Relaxed structures from a DFT study of Al in place of Hf paired with a vacancy of O at the 180° domain wall on (110) in polar orthorhombic (Pca21) Hf0.5Zr0.5O2

They can include metastable forms and reference structures, such as a clean host or a free molecule. Learned potentials proposed many of the starting structures, and made any amorphous part.

The defect with the wall at one place (AlHf35O143Zr36, charge +1), relaxed in r2SCAN+rVV10:
215
Lattice="10.1258 0 0 5.0629 7.2776 0 0.0004 -2.2373 32.5797" pbc="T T T"
O 2.209 1.997 0.035
O 7.273 1.997 0.034
Zr 7.663 3.921 0.733
Zr 12.726 3.921 0.73
Zr 2.409 0.135 0.844
Zr 7.472 0.135 0.841
O 4.572 2.877 1.025
O 9.636 2.877 1.026
O 6.303 5.61 1.018
O 11.365 5.61 1.016
O 8.846 5.651 1.108
O 13.908 5.652 1.107
O 3.738 0.563 2.463
O 8.8 0.563 2.462
O 6.976 3.257 2.524
O 12.039 3.258 2.523
O 1.198 0.593 2.632
O 6.261 0.593 2.631
Hf 5.022 6.077 2.757
Hf 10.086 6.077 2.757
Hf 5.045 2.297 2.909
Hf 10.108 2.296 2.91
O 4.414 4.238 3.4
O 9.476 4.238 3.401
O 6.91 5.742 3.758
O 11.974 5.742 3.757
Zr 2.501 0.439 4.34
Zr 7.564 0.439 4.339
Zr 7.575 3.952 4.458
Zr 12.638 3.952 4.457
O 3.781 2.108 4.634
O 8.844 2.108 4.635
O 6.297 2.226 4.717
O 11.36 2.226 4.717
O 9.419 6.644 4.669
O 14.482 6.645 4.669
O 3.775 4.298 6.133
O 8.837 4.298 6.133
O 1.808 -0.17 6.17
O 6.87 -0.169 6.17
O 6.29 4.421 6.209
O 11.352 4.421 6.208
Hf 5.04 2.58 6.39
Hf 10.103 2.58 6.39
Hf 5.022 6.087 6.521
Hf 10.085 6.086 6.522
O 4.381 0.771 7.042
O 9.444 0.772 7.042
O 6.925 2.275 7.395
O 11.988 2.275 7.393
Zr 7.557 4.227 7.944
Zr 12.62 4.227 7.942
Zr 2.467 0.455 8.095
Zr 7.529 0.454 8.094
O 8.786 5.936 8.213
O 13.849 5.936 8.211
O 4.448 3.225 8.313
O 9.511 3.226 8.313
O 6.233 5.961 8.396
O 11.296 5.961 8.397
O 1.205 0.88 9.737
O 6.267 0.88 9.738
O 3.754 0.928 9.835
O 8.817 0.929 9.833
O 7.074 3.591 9.81
O 12.136 3.59 9.807
Hf 9.966 6.403 10.005
Hf 15.028 6.404 10.001
Hf 5.102 2.606 10.131
Hf 10.166 2.606 10.129
O 4.729 4.53 10.76
O 9.795 4.529 10.764
O 7.905 6.125 10.902
O 12.964 6.127 10.901
Zr 2.456 0.772 11.575
Zr 7.516 0.774 11.572
Zr 7.702 4.263 11.684
Zr 12.765 4.263 11.679
O 0.473 -0.266 11.886
O 5.533 -0.262 11.892
O 3.814 2.461 11.88
O 8.875 2.462 11.879
O 6.335 2.498 11.974
O 11.399 2.498 11.971
O 6.368 4.691 13.32
O 11.429 4.699 13.311
O 3.124 0.105 13.394
O 8.186 0.115 13.393
O 8.911 4.725 13.503
O 13.974 4.725 13.491
Hf 5.084 2.934 13.599
Hf 10.149 2.934 13.592
Hf 5.051 -0.839 13.761
Hf 10.118 -0.842 13.753
O 5.689 1.097 14.277
O 10.758 1.093 14.265
O 3.21 2.59 14.633
O 8.272 2.592 14.638
Zr 7.597 4.577 15.18
Zr 12.658 4.588 15.164
Zr 2.514 0.82 15.311
Zr 7.577 0.812 15.309
O 1.25 -1.048 15.493
O 6.313 -1.029 15.505
O 5.748 3.487 15.531
O 10.818 3.489 15.512
O 3.798 -0.894 15.612
O 8.865 -0.899 15.585
O 11.391 1.131 16.997
O 6.309 1.158 17.039
O 8.252 3.978 17.016
O 13.358 4.005 16.976
O 8.863 1.252 17.108
Hf 10.149 -0.566 17.227
O 3.797 1.276 17.167
Hf 5.057 -0.544 17.266
Hf 10.106 2.924 17.328
Hf 5.045 2.967 17.367
O 10.77 4.889 17.833
O 5.749 4.874 17.896
O 8.347 -0.87 18.331
O 3.246 -0.869 18.352
Zr 7.579 1.071 18.837
Zr 2.565 1.092 18.889
Zr 12.575 4.656 18.889
O 11.353 2.735 19.023
Zr 7.595 4.611 18.951
O 10.892 -0.036 19.179
O 6.245 2.704 19.237
O 8.838 2.908 19.19
O 3.726 2.973 19.174
O 5.828 -0.105 19.275
O 11.391 4.846 20.595
O 6.309 4.954 20.642
O 3.661 0.636 20.681
O 8.349 0.607 20.662
O 8.92 5.122 20.725
Al 5.011 -0.702 20.791
Hf 10.156 3.2 20.809
Hf 4.918 3.39 20.809
O 13.91 5.103 20.765
Hf 10.117 -0.501 20.978
O 10.973 1.405 21.388
O 8.374 2.913 21.905
O 3.202 2.968 21.939
O 6.158 -0.405 22.268
Zr 7.647 4.863 22.439
Zr 2.6 1.081 22.545
Zr 12.521 4.926 22.472
Zr 7.669 1.16 22.632
O 5.878 3.335 22.649
O 1.209 -0.754 22.663
O 10.803 3.765 22.759
O 3.704 -0.687 22.906
O 8.792 -0.578 22.86
O 11.414 1.411 24.21
O 13.475 4.305 24.2
O 6.365 1.331 24.251
O 3.833 1.545 24.314
O 8.899 1.551 24.346
O 8.35 4.249 24.258
Hf 5.042 -0.294 24.438
Hf 10.163 -0.301 24.485
Hf 5.104 3.203 24.589
Hf 10.164 3.212 24.609
O 11.006 5.221 24.863
O 5.847 5.137 24.954
O 3.288 -0.609 25.565
O 8.374 -0.601 25.561
Zr 2.566 1.345 26.08
Zr 7.611 1.326 26.108
Zr 7.635 4.855 26.194
Zr 12.725 4.871 26.172
O 6.352 3.028 26.3
O 11.422 3.065 26.287
O 5.78 0.24 26.404
O 10.871 0.243 26.398
O 3.847 3.146 26.409
O 8.912 3.153 26.438
O 6.344 5.189 27.831
O 11.414 5.196 27.816
O 3.276 0.768 27.898
O 8.341 0.753 27.909
O 8.897 5.332 27.943
O 13.964 5.33 27.934
Hf 5.082 3.481 28.125
Hf 10.153 3.491 28.127
Hf 5.104 -0.287 28.247
Hf 10.171 -0.287 28.254
O 5.774 1.685 28.736
O 10.836 1.686 28.725
O 8.273 3.182 29.116
O 13.332 3.184 29.107
Zr 7.628 5.13 29.682
Zr 12.692 5.135 29.676
Zr 2.599 1.363 29.834
Zr 7.661 1.363 29.841
O 1.341 -0.431 29.919
O 6.404 -0.432 29.92
O 5.676 4.135 30.029
O 10.743 4.14 30.03
O 3.891 -0.403 30.121
O 8.96 -0.405 30.12
O 3.858 1.796 31.455
O 8.922 1.794 31.459
O 11.431 1.842 31.548
O 8.11 4.503 31.529
O 13.173 4.505 31.525
O 6.368 1.842 31.552
Hf 5.219 0.038 31.739
Hf 10.283 0.038 31.742
Hf 5.018 3.518 31.865
Hf 10.082 3.518 31.866
O 0.326 -1.838 32.476
O 5.388 -1.837 32.476

The defect with the wall at one place (AlHf35O143Zr36, charge +1), relaxed in r2SCAN+rVV10:
215
Lattice="10.1258 0 0 5.0629 7.2776 0 0.0004 -2.2373 32.5797" pbc="T T T"
O 2.27 2.013 0.058
O 7.336 2.015 0.057
Zr 7.721 3.94 0.728
Zr 12.781 3.938 0.73
Zr 2.472 0.151 0.839
Zr 7.535 0.151 0.835
O 4.638 2.899 1.041
O 9.704 2.903 1.048
O 6.362 5.627 1.034
O 11.424 5.626 1.036
O 8.902 5.663 1.129
O 13.964 5.664 1.126
O 3.806 0.579 2.475
O 8.871 0.587 2.466
O 7.051 3.281 2.548
O 12.113 3.271 2.549
O 6.326 0.613 2.646
O 1.264 0.613 2.658
Hf 5.088 6.1 2.748
Hf 10.153 6.099 2.755
Hf 5.119 2.323 2.908
Hf 10.186 2.326 2.916
O 4.479 4.258 3.421
O 9.548 4.263 3.433
O 6.965 5.757 3.793
O 12.027 5.755 3.789
Zr 2.578 0.464 4.335
Zr 7.642 0.476 4.319
Zr 7.66 3.977 4.464
Zr 12.723 3.985 4.466
O 3.861 2.118 4.648
O 8.923 2.137 4.66
O 6.372 2.266 4.74
O 9.489 6.652 4.687
O 14.545 6.654 4.667
O 11.439 2.271 4.767
O 6.942 -0.107 6.131
O 1.922 -0.134 6.171
O 3.846 4.297 6.152
O 8.928 4.323 6.194
O 6.374 4.417 6.263
O 11.44 4.442 6.322
Hf 5.088 2.6 6.383
Hf 10.18 2.622 6.422
Hf 5.131 6.089 6.483
Hf 10.192 6.132 6.522
O 9.53 0.777 6.988
O 4.426 0.762 7.051
O 6.89 2.295 7.485
O 11.992 2.296 7.507
Zr 7.725 0.544 8.044
Zr 7.658 4.237 7.992
Zr 12.672 4.257 8.044
Zr 2.579 0.499 8.106
O 14.01 5.901 8.178
O 4.346 3.129 8.334
O 6.399 6.074 8.345
O 11.511 6.139 8.329
O 9.409 3.061 8.429
O 8.992 5.869 8.392
O 8.909 0.734 9.749
O 3.865 0.842 9.797
O 6.888 3.772 9.816
O 11.576 3.802 9.836
O 1.253 1.01 9.879
O 6.39 0.991 9.919
Al 10.226 2.463 9.946
Hf 5.081 6.366 9.964
Hf 10.319 6.555 9.964
Hf 5.12 2.664 10.133
O 4.264 4.57 10.542
O 6.863 6.078 11.059
O 12.036 6.134 11.093
O 9.078 2.76 11.422
Zr 2.527 0.751 11.593
Zr 7.778 0.812 11.627
Zr 12.637 4.246 11.7
O 4.297 -0.777 11.803
O 3.901 2.412 11.818
Zr 7.567 4.325 11.787
O 9.498 -0.347 11.913
O 6.444 2.588 12.014
O 11.532 2.478 12.059
O 1.824 0.137 13.412
O 6.825 0.192 13.354
O 8.872 4.496 13.405
O 3.823 4.576 13.364
O 6.338 4.717 13.501
O 11.404 4.711 13.468
Hf 5.074 2.864 13.64
Hf 10.194 2.871 13.592
Hf 5.07 -0.91 13.744
Hf 10.136 -0.901 13.763
O 9.293 1.109 14.018
O 4.327 1.024 14.108
O 6.863 2.564 14.715
O 11.949 2.556 14.719
Zr 12.671 4.51 15.234
Zr 2.539 0.743 15.348
Zr 7.575 0.759 15.328
Zr 7.626 4.491 15.263
O 8.879 -1.048 15.442
O 8.886 6.193 15.454
O 1.262 -0.959 15.592
O 6.327 -0.966 15.563
O 4.367 3.408 15.552
O 9.458 3.406 15.559
O 3.831 1.077 16.985
O 8.886 1.084 16.97
O 6.336 1.218 17.089
O 11.404 1.22 17.097
O 6.897 3.918 17.064
O 11.962 3.933 17.052
Hf 5.093 -0.631 17.279
Hf 10.148 -0.621 17.282
Hf 5.067 2.878 17.409
Hf 10.134 2.879 17.402
O 4.402 4.851 17.88
O 9.464 4.85 17.89
O 1.902 -0.931 18.271
O 6.969 -0.928 18.261
Zr 2.547 1.018 18.837
Zr 7.609 1.022 18.831
Zr 7.577 4.528 18.996
Zr 12.639 4.528 18.989
O 3.771 2.735 19.074
O 8.834 2.733 19.075
O 4.498 0.022 19.183
O 9.557 0.028 19.184
O 6.278 2.76 19.275
O 11.347 2.763 19.276
O 6.316 4.96 20.614
O 11.38 4.962 20.61
O 2.064 0.392 20.684
O 7.128 0.393 20.68
O 8.87 5.007 20.707
O 13.932 5.007 20.703
Hf 4.955 3.204 20.897
Hf 10.019 3.203 20.894
Hf 5.157 -0.595 21.02
Hf 10.219 -0.595 21.02
O 4.786 1.327 21.631
O 9.85 1.328 21.631
O 7.964 2.925 21.769
O 13.029 2.925 21.77
Zr 7.574 4.849 22.468
Zr 12.637 4.849 22.465
Zr 2.702 1.063 22.578
Zr 7.765 1.063 22.576
O 1.329 -0.698 22.843
O 3.872 -0.74 22.753
O 6.392 -0.698 22.841
O 8.935 -0.74 22.751
O 5.601 3.805 22.761
O 10.665 3.806 22.76
O 6.437 1.491 24.198
O 11.5 1.491 24.198
O 8.262 4.186 24.259
O 13.325 4.186 24.258
O 3.913 1.521 24.367
O 8.976 1.521 24.366
Hf 5.152 -0.272 24.492
Hf 10.215 -0.272 24.492
Hf 5.129 3.225 24.645
Hf 10.193 3.225 24.644
O 5.761 5.166 25.136
O 10.824 5.167 25.135
O 3.264 -0.607 25.493
O 8.327 -0.607 25.492
Zr 2.61 1.367 26.075
Zr 7.674 1.367 26.074
Zr 7.662 4.88 26.193
Zr 12.725 4.88 26.192
O 5.819 0.295 26.404
O 10.882 0.295 26.404
O 6.394 3.037 26.37
O 11.457 3.037 26.369
O 3.877 3.154 26.452
O 8.94 3.154 26.452
O 3.304 0.759 27.905
O 8.367 0.759 27.905
O 6.4 5.227 27.869
O 11.463 5.227 27.868
O 8.948 5.349 27.944
O 14.011 5.35 27.943
Hf 5.135 3.508 28.125
Hf 10.198 3.508 28.125
Hf 5.152 -0.263 28.256
Hf 10.216 -0.263 28.257
O 5.794 1.7 28.777
O 10.857 1.7 28.777
O 8.312 3.203 29.13
O 13.375 3.203 29.129
Zr 7.68 5.155 29.68
Zr 12.743 5.155 29.677
Zr 2.644 1.383 29.83
Zr 7.708 1.383 29.829
O 1.388 -0.414 29.948
O 6.452 -0.413 29.946
O 5.726 4.154 30.048
O 10.79 4.153 30.048
O 3.941 -0.389 30.132
O 9.005 -0.388 30.132
O 3.907 1.808 31.472
O 8.971 1.808 31.473
O 8.164 4.519 31.546
O 13.227 4.518 31.542
O 6.421 1.857 31.568
O 11.483 1.857 31.57
Hf 5.272 0.054 31.736
Hf 10.334 0.054 31.74
Hf 5.072 3.534 31.865
Hf 10.135 3.534 31.866
O 0.38 -1.82 32.499
O 5.446 -1.82 32.496

The defect with the wall at one place (AlHf35O143Zr36, charge +1), relaxed in r2SCAN+rVV10:
215
Lattice="10.1258 0 0 5.0629 7.2776 0 0.0004 -2.2373 32.5797" pbc="T T T"
O 2.204 2.001 0.045
O 7.268 2.001 0.045
Zr 7.657 3.926 0.732
Zr 12.72 3.926 0.733
Zr 2.403 0.139 0.845
Zr 7.467 0.139 0.844
O 4.568 2.883 1.034
O 9.631 2.884 1.033
O 6.296 5.614 1.026
O 11.359 5.614 1.026
O 8.839 5.655 1.117
O 13.902 5.655 1.117
O 3.731 0.568 2.472
O 8.794 0.568 2.472
O 6.972 3.263 2.532
O 12.036 3.263 2.533
O 1.192 0.598 2.641
O 6.255 0.598 2.64
Hf 5.017 6.083 2.759
Hf 10.08 6.083 2.759
Hf 5.04 2.303 2.913
Hf 10.104 2.304 2.913
O 4.411 4.244 3.413
O 9.473 4.245 3.412
O 6.905 5.749 3.769
O 11.967 5.748 3.768
Zr 2.496 0.446 4.341
Zr 7.559 0.446 4.34
Zr 7.571 3.958 4.459
Zr 12.635 3.958 4.46
O 3.778 2.114 4.644
O 8.84 2.114 4.643
O 6.293 2.231 4.727
O 11.357 2.232 4.728
O 14.475 6.648 4.678
O 9.413 6.65 4.678
O 3.768 4.301 6.146
O 8.831 4.304 6.142
O 1.803 -0.162 6.179
O 6.865 -0.164 6.177
O 6.283 4.427 6.216
O 11.347 4.426 6.217
Hf 5.035 2.586 6.394
Hf 10.097 2.588 6.391
Hf 5.017 6.092 6.524
Hf 10.08 6.092 6.522
O 4.377 0.779 7.054
O 9.44 0.778 7.05
O 6.924 2.283 7.399
O 11.982 2.283 7.409
Zr 7.551 4.231 7.948
Zr 12.616 4.232 7.95
Zr 2.461 0.46 8.095
Zr 7.526 0.46 8.09
O 8.781 5.942 8.217
O 13.846 5.941 8.22
O 4.448 3.233 8.329
O 9.507 3.233 8.321
O 6.23 5.962 8.406
O 11.294 5.963 8.404
O 1.198 0.881 9.745
O 6.259 0.891 9.734
O 3.749 0.938 9.844
O 8.815 0.935 9.834
O 7.071 3.589 9.821
O 12.137 3.596 9.826
Hf 9.96 6.407 9.996
Hf 15.024 6.406 10.006
Hf 5.097 2.615 10.144
Hf 10.162 2.613 10.131
O 4.735 4.537 10.792
O 9.788 4.536 10.769
O 7.896 6.126 10.908
O 12.967 6.128 10.906
Zr 2.452 0.778 11.571
Zr 7.513 0.789 11.554
Zr 7.698 4.266 11.689
Zr 12.764 4.269 11.694
O 0.468 -0.266 11.898
O 5.53 -0.26 11.878
O 3.814 2.47 11.911
O 8.878 2.471 11.881
O 6.335 2.516 12
O 11.397 2.49 11.98
O 11.442 4.681 13.321
O 3.086 0.109 13.396
O 8.19 0.139 13.355
O 6.356 4.706 13.366
O 8.907 4.711 13.5
Hf 10.168 2.939 13.598
Hf 5.082 2.954 13.632
O 13.966 4.731 13.557
Hf 5.039 -0.866 13.726
Hf 10.097 -0.824 13.758
O 5.656 1.087 14.239
O 10.757 1.078 14.3
O 3.217 2.604 14.681
O 8.316 2.607 14.656
Zr 7.579 4.566 15.195
Zr 2.518 0.817 15.314
Zr 7.503 0.861 15.254
Zr 12.696 4.578 15.253
O 11.356 6.215 15.427
O 8.788 -0.825 15.546
O 10.881 3.467 15.526
O 3.773 -0.887 15.563
O 5.818 3.392 15.612
O 6.245 6.18 15.639
O 6.31 1.081 16.962
O 11.363 1.177 17.007
O 8.338 4.084 17.018
O 13.777 4.104 17.038
O 3.846 1.33 17.087
O 8.835 1.317 17.123
Al 5.019 2.768 17.139
Hf 5.09 -0.585 17.179
Hf 9.98 -0.393 17.177
Hf 10.112 2.988 17.34
O 10.955 4.886 17.762
O 3.304 -0.879 18.271
O 8.255 -0.823 18.299
O 6.149 3.088 18.629
Zr 2.578 1.075 18.805
Zr 7.454 1.136 18.84
Zr 12.719 4.566 18.907
O 0.807 -0.439 19.016
O 11.328 2.732 19.028
Zr 7.667 4.646 18.992
O 5.737 -0.025 19.123
O 8.789 2.91 19.22
O 3.692 2.8 19.279
O 3.285 0.459 20.624
O 8.412 0.516 20.563
O 6.361 4.824 20.605
O 11.41 4.898 20.569
O 8.896 5.038 20.714
O 13.956 5.034 20.68
Hf 5.043 3.195 20.796
Hf 10.163 3.186 20.848
Hf 5.096 -0.576 20.972
Hf 10.164 -0.584 20.954
O 5.951 1.433 21.218
O 10.915 1.348 21.319
O 3.302 2.873 21.939
O 8.382 2.881 21.93
Zr 12.689 4.836 22.441
Zr 7.659 1.087 22.541
Zr 7.607 4.817 22.469
O 6.358 -0.722 22.646
Zr 2.57 1.072 22.563
O 1.289 -0.76 22.662
O 3.852 -0.62 22.808
O 8.911 -0.628 22.779
O 5.788 3.717 22.759
O 10.88 3.719 22.755
O 6.35 1.403 24.188
O 11.407 1.397 24.205
O 13.408 4.275 24.241
O 3.831 1.537 24.347
O 8.898 1.535 24.335
O 8.347 4.258 24.252
Hf 5.099 -0.299 24.492
Hf 10.155 -0.309 24.488
Hf 5.099 3.206 24.607
Hf 10.167 3.205 24.615
O 5.805 5.164 25.062
O 10.866 5.165 25.052
O 3.264 -0.613 25.523
O 8.323 -0.611 25.514
Zr 2.568 1.343 26.082
Zr 7.632 1.347 26.075
Zr 7.634 4.866 26.203
Zr 12.697 4.867 26.196
O 6.357 3.027 26.315
O 11.42 3.03 26.315
O 5.786 0.271 26.408
O 10.845 0.266 26.407
O 8.907 3.146 26.437
O 3.838 3.15 26.437
O 11.412 5.201 27.848
O 3.269 0.757 27.902
O 8.33 0.758 27.898
O 6.349 5.2 27.851
O 8.898 5.338 27.943
O 13.961 5.34 27.939
Hf 5.083 3.491 28.124
Hf 10.147 3.491 28.127
Hf 5.105 -0.279 28.257
Hf 10.166 -0.278 28.256
O 5.757 1.691 28.755
O 10.823 1.69 28.753
O 8.265 3.19 29.118
O 13.328 3.19 29.118
Zr 7.626 5.139 29.684
Zr 12.69 5.139 29.682
Zr 2.594 1.369 29.836
Zr 7.656 1.369 29.834
O 1.338 -0.425 29.932
O 6.401 -0.426 29.932
O 5.67 4.142 30.039
O 10.735 4.142 30.04
O 3.89 -0.399 30.126
O 8.952 -0.398 30.124
O 3.852 1.798 31.464
O 8.915 1.798 31.463
O 8.104 4.507 31.537
O 13.167 4.508 31.537
O 6.364 1.846 31.558
O 11.427 1.846 31.558
Hf 5.215 0.043 31.743
Hf 10.278 0.043 31.742
Hf 5.013 3.522 31.867
Hf 10.076 3.522 31.868
O 0.32 -1.832 32.486
O 5.383 -1.833 32.486

The defect with the wall at one place (AlHf35O143Zr36, charge +1), relaxed in r2SCAN+rVV10:
215
Lattice="10.1258 0 0 5.0629 7.2776 0 0.0004 -2.2373 32.5797" pbc="T T T"
O 2.206 2.002 0.046
O 7.269 2.002 0.046
Zr 7.658 3.926 0.735
Zr 12.721 3.926 0.735
Zr 2.406 0.14 0.845
Zr 7.469 0.139 0.844
O 4.572 2.885 1.035
O 9.634 2.885 1.034
O 6.298 5.615 1.026
O 11.361 5.615 1.026
O 8.84 5.654 1.117
O 13.903 5.654 1.117
O 3.737 0.567 2.469
O 8.801 0.567 2.468
O 6.975 3.262 2.536
O 12.038 3.261 2.536
O 1.196 0.595 2.645
O 6.259 0.596 2.645
Hf 5.02 6.081 2.759
Hf 10.083 6.081 2.759
Hf 5.046 2.303 2.914
Hf 10.109 2.303 2.913
O 4.409 4.241 3.414
O 9.472 4.242 3.414
O 6.899 5.74 3.776
O 11.963 5.74 3.774
Zr 2.502 0.444 4.342
Zr 7.565 0.444 4.34
Zr 7.578 3.959 4.467
Zr 12.642 3.959 4.466
O 3.783 2.111 4.644
O 8.845 2.111 4.642
O 6.297 2.24 4.736
O 11.361 2.239 4.735
O 9.412 6.638 4.674
O 14.475 6.637 4.675
O 1.808 -0.157 6.163
O 6.87 -0.157 6.16
O 3.774 4.293 6.157
O 8.837 4.295 6.156
O 6.292 4.415 6.259
O 11.355 4.413 6.255
Hf 5.032 2.58 6.399
Hf 10.093 2.581 6.394
Hf 5.03 6.09 6.523
Hf 10.091 6.089 6.523
O 4.358 0.762 7.026
O 9.42 0.761 7.021
O 6.877 2.269 7.446
O 11.934 2.268 7.452
Zr 7.557 4.225 7.987
Zr 12.622 4.226 7.984
Zr 2.497 0.469 8.098
Zr 7.559 0.467 8.091
O 4.345 3.148 8.346
O 9.407 3.146 8.339
O 8.838 5.906 8.255
O 13.903 5.903 8.255
O 6.291 6.021 8.368
O 11.354 6.018 8.359
O 3.756 0.805 9.788
O 8.828 0.797 9.778
O 6.858 3.628 9.835
O 11.927 3.624 9.837
O 1.218 0.925 9.872
O 6.272 0.937 9.856
Hf 5.033 6.369 10.025
Hf 10.095 6.366 10.022
Hf 5.011 2.602 10.181
Hf 10.084 2.599 10.162
O 4.368 4.571 10.704
O 9.425 4.566 10.689
O 11.974 6.065 11.042
O 6.897 6.062 11.075
Zr 2.495 0.733 11.595
Zr 7.544 0.749 11.565
Zr 7.523 4.24 11.746
Zr 12.597 4.242 11.74
O 4.429 -0.265 11.949
O 3.729 2.446 11.892
O 8.792 2.443 11.857
O 9.496 -0.265 11.973
O 6.236 2.482 12.066
O 11.308 2.452 12.06
O 7.059 0.106 13.42
O 6.253 4.664 13.429
O 11.341 4.652 13.377
O 2.007 0.074 13.492
O 8.819 4.71 13.475
O 13.883 4.714 13.525
Hf 9.979 2.91 13.638
Hf 5.094 -0.907 13.746
Hf 4.917 2.916 13.704
Hf 10.154 -0.87 13.762
O 4.763 1.025 14.408
O 9.844 1.045 14.452
O 7.938 2.643 14.534
O 2.891 2.638 14.608
Zr 7.504 4.551 15.219
Zr 2.638 0.771 15.333
Zr 7.621 0.79 15.271
Zr 12.605 4.563 15.253
O 3.788 -1.009 15.493
O 6.311 -1.036 15.549
O 8.823 -0.965 15.486
O 10.652 3.513 15.52
O 5.602 3.437 15.646
O 1.228 -1.066 15.758
O 6.376 1.1 16.918
O 11.416 1.248 16.948
O 8.252 4.022 17.032
O 13.566 4.002 17.049
O 3.888 1.298 17.119
O 8.862 1.322 17.124
Hf 5.101 -0.554 17.178
Hf 10.022 -0.346 17.153
Al 4.928 2.807 17.203
Hf 10.094 3.009 17.37
O 10.869 4.892 17.829
O 3.276 -0.879 18.24
O 8.274 -0.84 18.254
O 6.121 3.097 18.648
Zr 2.568 1.086 18.807
Zr 7.463 1.145 18.809
Zr 12.688 4.584 18.912
O 0.784 -0.358 19.002
Zr 7.662 4.648 18.983
O 5.744 -0.001 19.11
O 11.32 2.725 19.063
O 8.775 2.905 19.23
O 3.698 2.812 19.262
O 3.265 0.461 20.615
O 8.38 0.511 20.552
O 6.343 4.861 20.588
O 11.392 4.917 20.582
O 8.885 5.047 20.71
O 13.941 5.044 20.677
Hf 5.037 3.212 20.79
Hf 10.151 3.197 20.856
Hf 5.089 -0.564 20.97
Hf 10.147 -0.57 20.951
O 5.914 1.439 21.239
O 10.882 1.355 21.346
O 3.281 2.882 21.923
O 8.357 2.891 21.923
Zr 12.679 4.845 22.44
Zr 7.643 1.096 22.535
Zr 7.596 4.831 22.464
O 6.347 -0.714 22.65
Zr 2.558 1.083 22.561
O 1.278 -0.75 22.663
O 3.843 -0.609 22.801
O 8.9 -0.618 22.774
O 5.774 3.737 22.752
O 10.866 3.729 22.76
O 6.342 1.415 24.187
O 11.4 1.406 24.207
O 8.337 4.269 24.247
O 13.399 4.281 24.239
O 3.823 1.546 24.343
O 8.889 1.544 24.332
Hf 5.091 -0.29 24.489
Hf 10.147 -0.299 24.485
Hf 5.092 3.216 24.603
Hf 10.158 3.213 24.617
O 5.795 5.173 25.062
O 10.856 5.174 25.055
O 3.256 -0.605 25.519
O 8.314 -0.603 25.51
Zr 2.562 1.351 26.081
Zr 7.624 1.354 26.073
Zr 7.627 4.875 26.2
Zr 12.69 4.875 26.195
O 6.35 3.036 26.313
O 11.413 3.037 26.316
O 5.779 0.28 26.406
O 10.838 0.273 26.405
O 3.833 3.158 26.435
O 8.899 3.154 26.436
O 6.345 5.206 27.85
O 11.408 5.207 27.848
O 3.264 0.762 27.901
O 8.325 0.764 27.896
O 8.894 5.344 27.941
O 13.956 5.345 27.937
Hf 5.079 3.496 28.122
Hf 10.143 3.497 28.127
Hf 5.101 -0.272 28.256
Hf 10.162 -0.272 28.255
O 5.754 1.696 28.754
O 10.819 1.695 28.752
O 8.263 3.194 29.118
O 13.325 3.194 29.117
Zr 7.623 5.144 29.684
Zr 12.687 5.143 29.682
Zr 2.592 1.373 29.836
Zr 7.654 1.374 29.834
O 1.335 -0.421 29.932
O 6.399 -0.421 29.931
O 5.669 4.146 30.038
O 10.734 4.145 30.039
O 3.888 -0.395 30.125
O 8.95 -0.395 30.123
O 3.851 1.8 31.465
O 8.914 1.8 31.464
O 8.104 4.51 31.537
O 13.168 4.51 31.536
O 6.364 1.848 31.559
O 11.427 1.848 31.559
Hf 5.215 0.045 31.742
Hf 10.277 0.045 31.742
Hf 5.013 3.524 31.867
Hf 10.076 3.524 31.868
O 0.32 -1.831 32.486
O 5.383 -1.831 32.486
